Relaxed structures: Fm-3m BaO(100) on I4/mcm SrS2(112)

6 cells of BaO(100) on 2 of SrS2(112), with [001] along [11-1]; the film is strained by +4.5% and +4.3% in the plane and −2.4% along its normal. The learned potential PET-MAD placed the film on the substrate, for up to three pairs of terminations. DFT then relaxed up to 6 Å on each side of the interface, with the rest of the substrate held and the rest of the film rigid, and the same atoms of each slab alone.

The interface (42 Ba, 42 O, 56 S and 28 Sr atoms), relaxed in r2SCAN+rVV10:
168
Lattice="5.7617 0 0 0 17.2615 0 0 0 50.4" pbc="T T F"
S 4.644 6.473 6.714
S 4.644 15.104 6.714
S 3.701 1.102 7.437
S 3.706 3.219 7.437
S 3.701 9.733 7.437
S 3.706 11.85 7.437
Sr 0.785 4.351 7.531
Sr 0.781 8.599 7.532
Sr 0.785 12.982 7.531
Sr 0.781 17.229 7.532
S 3.04 6.478 8.078
S 3.04 15.109 8.078
S 1.259 2.158 9.61
S 1.259 10.789 9.61
Sr 3.385 0.006 10.294
Sr 3.382 4.313 10.292
S 0.512 5.419 10.317
S 0.517 7.526 10.316
Sr 3.385 8.637 10.294
Sr 3.382 12.944 10.292
S 0.512 14.05 10.317
S 0.517 16.156 10.316
S 5.45 2.159 11.023
S 5.45 10.79 11.023
S 3.808 6.473 12.471
S 3.808 15.104 12.471
Sr 0.14 0 13.167
S 3.021 1.106 13.167
S 3.021 3.209 13.167
Sr 0.14 4.315 13.167
Sr 0.14 8.631 13.167
S 3.021 9.737 13.167
S 3.021 11.84 13.167
Sr 0.14 12.946 13.167
S 2.234 6.473 13.864
S 2.234 15.104 13.864
S 0.576 2.158 15.33
S 0.576 10.788 15.33
Sr 2.67 0 16.026
Sr 2.67 4.315 16.026
S 5.551 5.422 16.026
S 5.551 7.524 16.026
Sr 2.67 8.631 16.026
Sr 2.67 12.946 16.026
S 5.551 14.053 16.026
S 5.551 16.155 16.026
S 4.763 2.158 16.723
S 4.763 10.788 16.723
S 3.106 6.473 18.189
S 3.106 15.104 18.189
Sr 5.199 0 18.886
S 2.319 1.106 18.886
S 2.319 3.209 18.886
Sr 5.199 4.315 18.886
Sr 5.199 8.631 18.886
S 2.319 9.737 18.886
S 2.319 11.84 18.886
Sr 5.199 12.946 18.886
S 1.531 6.473 19.582
S 1.531 15.104 19.582
S 5.604 10.784 21.029
S 5.676 2.141 21.079
Sr 2.029 12.971 21.659
S 4.916 14.057 21.694
S 4.933 16.166 21.728
Sr 2.052 0.001 21.789
Sr 1.988 4.287 21.755
S 4.804 5.454 21.762
S 4.732 7.566 21.784
Sr 1.832 8.615 21.763
S 3.969 10.798 22.369
S 4.141 2.174 22.536
S 2.615 14.978 23.887
S 2.203 6.468 23.974
Sr 4.787 12.744 24.386
S 1.8 11.838 24.469
S 1.73 3.226 24.594
S 1.109 9.84 24.623
S 1.665 1.115 24.664
Sr 4.705 4.459 24.667
Sr 4.688 17.178 24.66
Sr 3.867 8.685 24.826
S 0.879 15.089 25.046
S 0.607 6.739 25.328
O 4.726 4.568 27.122
O 3.438 8.818 27.238
O 4.803 16.914 27.16
Ba 2.3 4.855 27.401
Ba 2.603 11.409 27.538
Ba 2.325 16.795 27.478
Ba 5.373 2.206 27.607
Ba 0.01 8.899 27.682
O 5.319 11.521 27.69
Ba 5.341 14.146 27.721
O 2.164 2.293 27.909
O 2.844 13.996 27.881
O 2.276 5.426 30.132
Ba 5.389 5.394 30.123
Ba 2.663 8.245 30.125
O 5.358 8.129 30.201
O 2.306 10.963 30.215
O 5.286 2.367 30.289
Ba 2.518 2.457 30.294
Ba 5.425 11.278 30.285
Ba 2.455 14.115 30.306
O 5.435 14.078 30.322
O 2.263 16.815 30.269
Ba 5.366 16.93 30.291
O 2.497 2.518 32.923
Ba 5.378 2.518 32.923
Ba 2.497 5.395 32.923
O 5.378 5.395 32.923
O 2.497 8.272 32.923
Ba 5.378 8.272 32.923
Ba 2.497 11.149 32.923
O 5.378 11.149 32.923
O 2.497 14.026 32.923
Ba 5.378 14.026 32.923
Ba 2.497 16.903 32.923
O 5.378 16.903 32.923
Ba 2.497 2.518 35.615
O 5.378 2.518 35.615
O 2.497 5.395 35.615
Ba 5.378 5.395 35.615
Ba 2.497 8.272 35.615
O 5.378 8.272 35.615
O 2.497 11.149 35.615
Ba 5.378 11.149 35.615
Ba 2.497 14.026 35.615
O 5.378 14.026 35.615
O 2.497 16.903 35.615
Ba 5.378 16.903 35.615
O 2.497 2.518 38.307
Ba 5.378 2.518 38.307
Ba 2.497 5.395 38.307
O 5.378 5.395 38.307
O 2.497 8.272 38.307
Ba 5.378 8.272 38.307
Ba 2.497 11.149 38.307
O 5.378 11.149 38.307
O 2.497 14.026 38.307
Ba 5.378 14.026 38.307
Ba 2.497 16.903 38.307
O 5.378 16.903 38.307
Ba 2.538 2.573 41.016
Ba 5.419 5.45 41.016
Ba 2.538 8.327 41.016
Ba 5.419 11.204 41.016
Ba 2.538 14.081 41.016
Ba 5.419 16.958 41.016
O 5.346 2.492 41.06
O 2.465 5.369 41.06
O 5.346 8.246 41.06
O 2.465 11.123 41.06
O 5.346 14 41.06
O 2.465 16.877 41.06
O 2.256 2.265 43.533
O 5.137 5.142 43.533
O 2.256 8.018 43.533
O 5.137 10.895 43.533
O 2.256 13.772 43.533
O 5.137 16.649 43.533
Ba 5.434 2.577 43.66
Ba 2.553 5.454 43.66
Ba 5.434 8.331 43.66
Ba 2.553 11.208 43.66
Ba 5.434 14.085 43.66
Ba 2.553 16.962 43.66

The strained slab of Fm-3m BaO(100) alone (42 Ba and 42 O atoms), relaxed in r2SCAN+rVV10:
84
Lattice="5.7617 0 0 0 17.2615 0 0 0 30.24" pbc="T T F"
Ba 5.43 2.457 7.1
Ba 2.549 5.334 7.1
Ba 5.429 8.21 7.099
Ba 2.549 11.087 7.099
Ba 5.43 13.966 7.099
Ba 2.548 16.844 7.1
O 2.283 2.705 7.212
O 5.163 5.585 7.212
O 2.284 8.459 7.212
O 5.162 11.339 7.212
O 2.28 14.216 7.212
O 5.164 17.093 7.212
Ba 2.545 2.469 9.732
O 5.356 2.525 9.678
Ba 5.425 5.344 9.732
O 2.477 5.397 9.678
Ba 2.544 8.223 9.732
O 5.357 8.279 9.678
Ba 5.425 11.099 9.732
O 2.475 11.15 9.677
Ba 2.545 13.977 9.731
O 5.353 14.033 9.678
O 2.477 16.905 9.678
Ba 5.425 16.852 9.732
O 2.505 2.507 12.431
Ba 5.386 2.507 12.431
Ba 2.505 5.384 12.431
O 5.386 5.384 12.431
O 2.505 8.261 12.431
Ba 5.386 8.261 12.431
Ba 2.505 11.138 12.431
O 5.386 11.138 12.431
O 2.505 14.015 12.431
Ba 5.386 14.015 12.431
Ba 2.505 16.892 12.431
O 5.386 16.892 12.431
Ba 2.505 2.507 15.123
O 5.386 2.507 15.123
O 2.505 5.384 15.123
Ba 5.386 5.384 15.123
Ba 2.505 8.261 15.123
O 5.386 8.261 15.123
O 2.505 11.138 15.123
Ba 5.386 11.138 15.123
Ba 2.505 14.015 15.123
O 5.386 14.015 15.123
O 2.505 16.892 15.123
Ba 5.386 16.892 15.123
O 2.505 2.507 17.815
Ba 5.386 2.507 17.815
Ba 2.505 5.384 17.815
O 5.386 5.384 17.815
O 2.505 8.261 17.815
Ba 5.386 8.261 17.815
Ba 2.505 11.138 17.815
O 5.386 11.138 17.815
O 2.505 14.015 17.815
Ba 5.386 14.015 17.815
Ba 2.505 16.892 17.815
O 5.386 16.892 17.815
Ba 2.546 2.562 20.525
Ba 5.426 5.439 20.525
Ba 2.546 8.316 20.525
Ba 5.426 11.193 20.525
Ba 2.546 14.07 20.525
Ba 5.426 16.947 20.525
O 5.353 2.481 20.569
O 2.472 5.358 20.569
O 5.353 8.235 20.569
O 2.472 11.112 20.569
O 5.353 13.989 20.569
O 2.472 16.866 20.569
O 2.264 2.254 23.041
O 5.145 5.131 23.041
O 2.264 8.008 23.041
O 5.145 10.884 23.041
O 2.264 13.761 23.041
O 5.145 16.638 23.041
Ba 5.441 2.566 23.168
Ba 2.56 5.443 23.168
Ba 5.441 8.32 23.168
Ba 2.56 11.197 23.168
Ba 5.441 14.074 23.168
Ba 2.56 16.951 23.168
